Relaxed structures: CaI2 on ZrNCl

In the stack, the two sheets are strained by up to about 3% to share a cell.

The stack (Ca9Cl26I18N26Zr26), relaxed in r2SCAN+rVV10:
105
Lattice="13.2243 0 0 6.6121 11.4525 0 0 0 27.3794" pbc="T T F"
Cl 8.139 2.35 7.05
Cl 4.578 3.229 7.05
Cl 14.241 4.112 7.049
Cl 7.119 5.873 7.05
Cl 13.224 7.635 7.05
Cl 9.665 8.516 7.049
Cl 15.767 10.277 7.049
Cl 2.033 0.585 7.05
Cl 11.701 1.468 7.05
Cl 10.682 4.991 7.051
Cl 16.785 6.755 7.051
Cl 6.103 9.399 7.05
Cl 12.205 11.159 7.051
Zr 0 0 8.825
Zr 9.662 0.88 8.828
Zr 6.104 1.763 8.83
Zr 2.543 2.645 8.829
Zr 12.206 3.523 8.828
Zr 8.646 4.405 8.83
Zr 5.087 5.285 8.83
Zr 14.75 6.168 8.83
Zr 11.191 7.048 8.83
Zr 7.632 7.928 8.829
Zr 17.294 8.809 8.828
Zr 13.732 9.69 8.83
Zr 10.173 10.573 8.829
N 7.629 0.293 9.266
N 4.069 1.174 9.267
N 13.733 2.055 9.265
N 10.173 2.937 9.266
N 6.612 3.818 9.267
N 3.051 4.699 9.266
N 12.716 5.58 9.267
N 9.156 6.461 9.266
N 5.595 7.342 9.266
N 15.258 8.222 9.267
N 11.699 9.103 9.267
N 8.138 9.984 9.266
N 17.802 10.865 9.265
N 0.001 -0.001 10.963
N 9.662 0.882 10.964
N 6.104 1.762 10.967
N 2.545 2.643 10.966
N 12.208 3.526 10.964
N 8.647 4.406 10.967
N 5.086 5.286 10.968
N 14.75 6.166 10.969
N 11.19 7.048 10.969
N 7.629 7.927 10.966
N 17.291 8.809 10.965
N 13.733 9.691 10.968
N 10.174 10.57 10.966
Zr 7.63 0.293 11.405
Zr 4.069 1.172 11.405
Zr 13.734 2.054 11.4
Zr 10.175 2.938 11.402
Zr 6.612 3.818 11.408
Zr 3.051 4.698 11.406
Zr 12.716 5.579 11.405
Zr 9.156 6.462 11.406
Zr 5.593 7.343 11.404
Zr 15.259 8.223 11.405
Zr 11.698 9.103 11.407
Zr 8.137 9.984 11.402
Zr 17.802 10.866 11.4
Cl 2.03 0.579 13.172
Cl 11.704 1.468 13.159
Cl 8.145 2.354 13.184
Cl 4.578 3.226 13.192
Cl 14.244 4.104 13.181
Cl 10.687 4.989 13.185
Cl 7.118 5.875 13.192
Cl 16.783 6.758 13.189
Cl 13.225 7.636 13.193
Cl 9.66 8.515 13.189
Cl 6.095 9.401 13.17
Cl 15.768 10.286 13.178
Cl 12.205 11.16 13.191
I 6.918 1.44 16.794
I 11.325 1.442 16.817
I 2.518 1.451 16.805
I 4.72 5.26 16.789
I 9.123 5.26 16.793
I 13.53 5.265 16.796
I 6.931 9.075 16.806
I 11.333 9.078 16.79
I 15.738 9.07 16.799
Ca 0.31 0.169 18.607
Ca 4.719 0.169 18.604
Ca 9.125 0.169 18.605
Ca 2.514 3.99 18.604
Ca 6.922 3.988 18.603
Ca 11.329 3.989 18.605
Ca 4.718 7.804 18.604
Ca 9.127 7.804 18.604
Ca 13.534 7.805 18.604
I 4.718 2.716 20.411
I 9.125 2.715 20.411
I 13.534 2.715 20.411
I 6.922 6.532 20.411
I 11.33 6.533 20.411
I 15.739 6.532 20.411
I 17.942 10.349 20.411
I 9.127 10.35 20.41
I 13.534 10.35 20.411
